Relaxed point defects in Ti4C3 (C2/m)

Each is one defect in a periodic cell, named by the atoms that it adds and removes. Nearby atoms may have rearranged, and its site needn't be the most stable one. Unless it was free, the lattice is the bulk crystal's, which may come from another functional.

W in place of one C atom (C26Ti36W), relaxed in r2SCAN:
63
Lattice="0 -9.2782 0 8.7688 0 4.6801 -8.0119 4.6391 4.6517" pbc="T T T"
W 0.003 -9.274 0.002
C 2.058 0.003 1.141
C 2.351 -6.17 1.297
C 2.35 -3.104 1.297
Ti 0.374 -6.188 2.127
Ti 0.373 -3.086 2.128
Ti 0.326 0.002 2.392
Ti 2.814 -7.771 2.528
Ti -2.794 -6.162 2.525
Ti -2.793 -3.111 2.524
Ti 2.814 -1.502 2.527
Ti -2.749 0.002 2.492
Ti 2.826 -4.637 2.553
C -4.671 -6.196 3.408
C 0.874 -4.637 3.401
C -4.67 -3.077 3.407
C -4.679 0.002 3.412
C 0.902 -7.703 3.475
C 0.902 -1.571 3.474
Ti -0.956 -4.637 4.487
Ti -6.374 -2.88 4.511
Ti 4.703 0.002 4.542
Ti -6.378 2.885 4.511
Ti 4.63 -6.166 4.556
Ti 4.631 -3.107 4.556
Ti -0.905 -1.548 4.575
Ti -6.477 0.002 4.552
C -2.385 0.002 4.639
Ti -0.905 1.553 4.575
C 3.185 -7.731 4.668
C 3.149 -4.637 4.695
C -2.42 -3.092 4.667
C -8.008 -1.48 4.653
C 3.185 -1.543 4.668
C -8.008 1.482 4.653
C -2.42 3.096 4.667
Ti 7.139 -7.518 4.824
Ti 1.67 -6.187 4.76
Ti -3.938 -4.637 4.793
Ti 7.242 -4.638 4.783
Ti 1.67 -3.086 4.759
Ti 7.142 -1.755 4.824
Ti -3.866 -1.528 4.779
Ti 1.721 0.002 4.847
Ti -3.866 1.532 4.779
C 5.444 -4.637 5.923
C -0.137 -3.064 5.86
C 5.436 -1.557 5.927
C -0.11 0.002 5.934
C 5.435 1.562 5.928
C -0.137 3.068 5.86
Ti 3.514 -4.637 6.842
Ti -2.049 -3.133 6.806
Ti 3.559 -1.523 6.81
Ti -2.061 0.002 6.782
Ti 3.558 1.528 6.811
Ti -2.049 3.137 6.807
Ti 0.439 -4.637 6.942
Ti 0.391 -1.549 7.207
Ti 0.391 1.553 7.207
C -1.586 -1.53 8.037
C -1.586 1.534 8.038
C -1.293 -4.636 8.194

Fe in place of one Ti atom (C27FeTi35, net moment 3 μB), relaxed in r2SCAN:
63
Lattice="0 -9.2782 0 8.7688 0 4.6801 -8.0119 4.6391 4.6517" pbc="T T T"
C -0.002 0 0.068
C 2.299 -6.188 1.257
C 2.299 -3.09 1.257
C 2.31 0 1.258
Ti 0.359 -6.188 2.129
Ti 0.359 -3.09 2.129
Fe 0.456 0 2.102
Ti 2.807 -7.731 2.532
Ti -2.798 -6.172 2.53
Ti 2.808 -4.639 2.537
Ti -2.798 -3.106 2.53
Ti 2.807 -1.547 2.532
Ti -2.769 0 2.529
C -4.727 -6.183 3.412
C 0.871 -4.639 3.413
C -4.727 -3.095 3.412
C 0.847 -1.52 3.378
C -4.71 0 3.412
C 0.847 1.52 3.378
Ti -0.918 -4.639 4.547
Ti -0.916 -1.542 4.539
Ti -6.51 0 4.542
Ti -0.916 1.542 4.539
Ti 4.676 -6.187 4.56
Ti -6.517 -3.1 4.561
Ti 4.676 -3.091 4.56
Ti 4.68 0 4.577
Ti -6.517 3.1 4.561
C 3.163 -4.639 4.673
C -2.416 -3.093 4.668
C 3.174 -1.545 4.672
C -2.419 0 4.673
Ti 1.652 0 4.743
C 3.174 1.545 4.672
C -2.416 3.093 4.668
Ti 7.27 -7.731 4.793
Ti 1.672 -6.185 4.771
Ti -3.915 -4.639 4.764
Ti 7.268 -4.639 4.795
Ti 1.672 -3.093 4.771
Ti -3.917 -1.55 4.768
Ti 7.27 -1.547 4.793
Ti -3.917 1.55 4.768
C 5.461 -4.639 5.919
C -0.114 -3.094 5.913
C 5.489 -1.547 5.933
C -0.116 0 5.896
C 5.489 1.547 5.933
C -0.114 3.094 5.913
Ti 3.523 -4.639 6.81
Ti -2.055 -3.091 6.805
Ti 3.535 -1.544 6.813
Ti -2.059 0 6.808
Ti 3.535 1.544 6.813
Ti -2.055 3.091 6.805
Ti 0.397 -4.639 7.208
Ti 0.396 -1.541 7.187
Ti 0.396 1.541 7.187
C -1.538 -4.639 8.082
C -1.536 -1.547 8.084
C -1.536 1.547 8.084
C 0.763 -1.553 9.325
C 0.763 1.553 9.325

Fe in place of one C atom (C26FeTi36, net moment 0.8 μB), relaxed in r2SCAN:
63
Lattice="0 -9.2782 0 8.7688 0 4.6801 -8.0119 4.6391 4.6517" pbc="T T T"
C 0 -6.146 0
C 0 -3.132 0
Fe 0 0 0
C 2.102 0 1.154
C 2.327 -6.179 1.274
C 2.327 -3.099 1.274
Ti 0.366 -6.186 2.126
Ti 0.366 -3.092 2.126
Ti 0.319 0 2.286
Ti 2.805 -7.765 2.524
Ti -2.793 -6.172 2.525
Ti 2.817 -4.639 2.536
Ti -2.793 -3.106 2.525
Ti 2.805 -1.513 2.524
Ti -2.766 0 2.504
C 0.882 -7.72 3.445
C -4.695 -6.192 3.412
C 0.87 -4.639 3.408
C -4.695 -3.086 3.412
C 0.882 -1.558 3.445
C -4.695 0 3.409
Ti -0.943 -4.639 4.514
Ti -6.428 -2.948 4.523
Ti -6.494 0 4.54
Ti 4.695 0 4.544
Ti -6.428 2.948 4.523
Ti 4.645 -6.173 4.558
Ti 4.645 -3.106 4.558
Ti -0.912 -1.55 4.57
Ti -0.912 1.55 4.57
C 3.179 -7.732 4.662
C 3.152 -4.639 4.682
C -2.423 -3.093 4.67
C 3.179 -1.546 4.662
C -2.396 0 4.65
C -2.423 3.093 4.67
Ti 7.185 -7.587 4.809
Ti 1.669 -6.189 4.762
Ti -3.938 -4.639 4.788
Ti 7.251 -4.639 4.792
Ti 1.669 -3.089 4.762
Ti 7.185 -1.691 4.809
Ti -3.888 -1.534 4.773
Ti 1.7 0 4.818
Ti -3.888 1.534 4.773
C 5.452 -4.639 5.923
C -0.125 -3.081 5.887
C 5.452 -1.553 5.92
C -0.114 0 5.923
C 5.452 1.553 5.92
C -0.125 3.081 5.887
Ti 3.523 -4.639 6.828
Ti -2.048 -3.126 6.808
Ti 3.55 -1.533 6.807
Ti -2.06 0 6.795
Ti 3.55 1.533 6.807
Ti -2.048 3.126 6.808
Ti 0.438 -4.639 7.046
Ti 0.391 -1.547 7.206
Ti 0.391 1.547 7.206
C -1.57 -1.54 8.057
C -1.57 1.54 8.057
C -1.345 -4.639 8.177

Sr in place of one Ti atom (C27SrTi35), relaxed in r2SCAN:
63
Lattice="0 -9.2782 0 8.7688 0 4.6801 -8.0119 4.6391 4.6517" pbc="T T T"
C -0.007 -6.213 0.037
C -0.007 -3.065 0.037
C 2.298 -6.189 1.265
C 2.298 -3.089 1.265
Ti 0.394 -6.134 2.188
Ti 0.394 -3.144 2.188
Sr -0.158 0 2.154
Ti 2.776 -7.748 2.535
Ti -2.762 -6.19 2.518
Ti 2.846 -4.639 2.534
Ti -2.762 -3.088 2.518
Ti 2.776 -1.53 2.535
Ti -2.94 0 2.569
C -4.706 -6.182 3.411
C -4.706 -3.097 3.411
C -4.764 0 3.425
C 0.925 -7.622 3.53
C 0.934 -4.639 3.47
C 0.925 -1.656 3.53
Ti -0.927 -4.639 4.543
Ti -6.5 -3.098 4.527
Ti -6.5 3.098 4.527
Ti 4.688 -6.187 4.559
Ti 4.688 -3.091 4.559
Ti -0.892 -1.601 4.613
Ti -6.516 0 4.555
C -2.354 0 4.632
Ti 4.685 0 4.567
Ti -0.892 1.601 4.613
C 3.213 -7.73 4.682
Ti 7.246 -7.709 4.665
C -2.425 -6.177 4.662
Ti -3.912 -4.639 4.749
C 3.233 -4.639 4.654
C -2.425 -3.101 4.662
Ti 7.246 -1.569 4.665
C 3.213 -1.548 4.682
Ti 1.716 -6.16 4.841
Ti 7.275 -4.639 4.787
Ti 1.716 -3.118 4.841
Ti -3.919 -1.546 4.777
Ti 1.686 0 4.805
Ti -3.919 1.546 4.777
C -5.685 -4.639 5.89
C 5.498 -4.639 5.921
C -0.124 -3.078 5.915
C 5.528 -1.537 5.917
C -0.099 0 5.913
C 5.528 1.537 5.917
C -0.124 3.078 5.915
Ti 3.557 -4.639 6.803
Ti -2.073 -3.088 6.775
Ti 3.516 -1.563 6.81
Ti -2.059 0 6.79
Ti 3.516 1.563 6.81
Ti -2.073 3.088 6.775
Ti 0.381 -4.639 7.097
Ti 0.408 -1.53 7.201
Ti 0.408 1.53 7.201
C -1.569 -4.639 8.02
C -1.541 -1.54 8.062
C -1.541 1.54 8.062
C 0.821 -4.639 9.081

Sr in place of one C atom (C26SrTi36), relaxed in r2SCAN:
63
Lattice="0 -9.2782 0 8.7688 0 4.6801 -8.0119 4.6391 4.6517" pbc="T T T"
Sr 2.458 0 1.462
Ti 0.396 -6.204 2.114
Ti 0.396 -3.074 2.114
Ti -0.057 0 2.216
Ti -2.757 -6.208 2.495
Ti 2.814 -4.639 2.54
Ti -2.757 -3.07 2.495
Ti -2.787 0 2.527
Ti 2.994 -7.345 2.828
Ti 2.994 -1.933 2.828
C 0.889 -7.77 3.347
C 0.889 -1.508 3.347
C -4.709 -6.178 3.414
C 0.875 -4.639 3.403
C -4.709 -3.1 3.414
C -4.708 0 3.434
Ti -6.658 -2.903 4.278
Ti -6.658 2.903 4.278
Ti -0.918 -1.534 4.549
Ti -6.527 0 4.506
Ti 4.664 0 4.546
Ti -0.918 1.534 4.549
C -2.323 -6.21 4.59
Ti 4.695 -6.16 4.593
Ti -3.64 -4.639 4.595
Ti -0.848 -4.639 4.552
C -2.323 -3.068 4.59
Ti 4.695 -3.118 4.593
C 8.686 -6.148 4.683
C -7.861 -4.639 4.711
C 3.163 -4.639 4.715
C 8.686 -3.131 4.683
C -2.445 0 4.687
Ti 1.66 0 4.716
Ti 7.223 -7.746 4.766
Ti 1.655 -6.15 4.821
Ti 7.245 -4.639 4.781
Ti 1.655 -3.128 4.821
Ti -3.923 -1.568 4.757
C 3.136 -1.569 4.811
Ti 7.223 -1.532 4.766
Ti -3.923 1.568 4.757
C 3.136 1.569 4.811
C -5.725 -1.571 5.839
C -5.725 1.571 5.839
C 5.478 -4.639 5.932
C -0.141 -3.093 5.912
C 5.464 -1.538 5.904
C -0.113 0 5.893
C 5.464 1.538 5.904
C -0.141 3.093 5.912
Ti 3.555 -4.639 6.816
Ti -2.081 -3.105 6.777
Ti 3.55 -1.538 6.836
Ti -2.088 0 6.813
Ti 3.55 1.538 6.836
Ti -2.081 3.105 6.777
Ti 0.372 -4.639 7.214
Ti 0.369 -1.546 7.174
Ti 0.369 1.546 7.174
C -1.534 -4.639 8.089
C -1.555 -1.554 8.072
C -1.555 1.554 8.072

Nb in place of one Ti atom (C27NbTi35), relaxed in r2SCAN:
63
Lattice="0 -9.2782 0 8.7688 0 4.6801 -8.0119 4.6391 4.6517" pbc="T T T"
C -0.001 -6.18 0.003
C -0.001 -3.093 0.003
C -0.002 0.002 0.003
C 2.292 -6.18 1.252
C 2.292 -3.093 1.252
C 2.267 0.002 1.262
Ti 0.36 -6.182 2.145
Ti 0.36 -3.092 2.145
Ti 0.358 0.002 2.145
Ti 2.813 -7.722 2.534
Ti -2.775 -6.184 2.506
Ti 2.816 -4.637 2.53
Ti -2.775 -3.09 2.506
Ti 2.812 -1.551 2.534
Ti -2.776 0.002 2.521
C 0.882 -7.727 3.424
C -4.717 -6.189 3.408
C 0.886 -4.637 3.426
C -4.717 -3.085 3.408
C 0.882 -1.547 3.424
C -4.708 0.002 3.413
Ti -6.52 -3.083 4.543
Ti -6.509 0.002 4.542
Ti -6.52 3.088 4.543
C -2.378 -6.205 4.643
Ti 4.678 -6.183 4.555
Ti -0.892 -4.637 4.559
C -2.378 -3.069 4.643
Ti 4.678 -3.09 4.555
Ti -0.912 -1.54 4.553
Ti 4.679 0.002 4.559
Ti -0.912 1.545 4.553
C 3.183 -7.731 4.669
C 3.179 -4.637 4.668
C 3.182 -1.543 4.669
C -2.413 0.002 4.662
Ti 7.271 -7.729 4.794
Ti 1.683 -6.185 4.787
Nb -3.903 -4.637 4.805
Ti 7.272 -4.637 4.792
Ti 1.683 -3.089 4.787
Ti -3.916 -1.542 4.778
Ti 7.27 -1.545 4.794
Ti 1.68 0.002 4.783
Ti -3.916 1.547 4.778
C 5.47 -4.637 5.913
C -0.114 -3.091 5.919
C 5.474 -1.542 5.922
C -0.115 0.002 5.919
C 5.474 1.547 5.922
C -0.114 3.096 5.919
Ti 3.539 -4.637 6.801
Ti -2.052 -3.096 6.806
Ti 3.539 -1.544 6.812
Ti -2.055 0.002 6.804
Ti 3.539 1.548 6.812
Ti -2.052 3.1 6.806
Ti 0.403 -4.637 7.197
Ti 0.401 -1.544 7.193
Ti 0.401 1.549 7.193
C -1.532 -4.637 8.089
C -1.534 -1.545 8.079
C -1.534 1.549 8.079

Nb in place of one C atom (C26NbTi36), relaxed in r2SCAN:
63
Lattice="0 -9.2782 0 8.7688 0 4.6801 -8.0119 4.6391 4.6517" pbc="T T T"
C 0.004 -6.152 0.002
C 2.094 0.002 1.156
C 2.356 -6.167 1.299
C 2.355 -3.107 1.299
Ti 0.377 -6.194 2.122
Ti 0.377 -3.08 2.122
Ti 0.338 0.002 2.398
Ti 2.821 -7.768 2.534
Ti -2.79 -6.162 2.52
Ti -2.79 -3.111 2.52
Ti 2.821 -1.506 2.534
Ti -2.752 0.002 2.487
Ti 2.827 -4.637 2.553
C -4.659 -6.196 3.406
C 0.875 -4.637 3.398
C -4.658 -3.077 3.406
C -4.682 0.002 3.415
C 0.905 -7.702 3.477
C 0.905 -1.572 3.477
Ti -0.953 -4.637 4.482
Ti -6.342 -2.889 4.52
Ti 4.692 0.002 4.544
Ti -6.342 2.893 4.52
Ti 4.627 -6.166 4.557
Ti 4.627 -3.108 4.556
Ti -0.903 -1.546 4.575
Ti -6.479 0.002 4.554
C -2.381 0.002 4.635
Ti -0.903 1.551 4.575
C -2.414 -6.183 4.66
Nb -8.008 -4.636 4.652
C 3.146 -4.637 4.699
C -2.414 -3.091 4.66
C 3.179 -1.544 4.674
C -8.008 1.517 4.653
C 3.178 1.548 4.675
Ti 7.107 -7.528 4.815
Ti 1.667 -6.186 4.76
Ti -3.927 -4.637 4.791
Ti 7.244 -4.637 4.781
Ti 1.668 -3.088 4.76
Ti 7.108 -1.746 4.815
Ti -3.861 -1.526 4.778
Ti -3.862 1.531 4.778
Ti 1.718 0.002 4.852
C 5.447 -4.637 5.92
C -0.14 -3.063 5.858
C 5.423 -1.557 5.928
C -0.11 0.002 5.936
C 5.423 1.562 5.929
C -0.141 3.067 5.858
Ti 3.517 -4.637 6.847
Ti -2.057 -3.129 6.8
Ti 3.555 -1.523 6.814
Ti -2.062 0.002 6.781
Ti 3.554 1.528 6.815
Ti -2.057 3.133 6.8
Ti 0.425 -4.637 6.936
Ti 0.387 -1.555 7.212
Ti 0.387 1.559 7.212
C -1.59 -1.528 8.036
C -1.59 1.532 8.036
C -1.329 -4.637 8.178
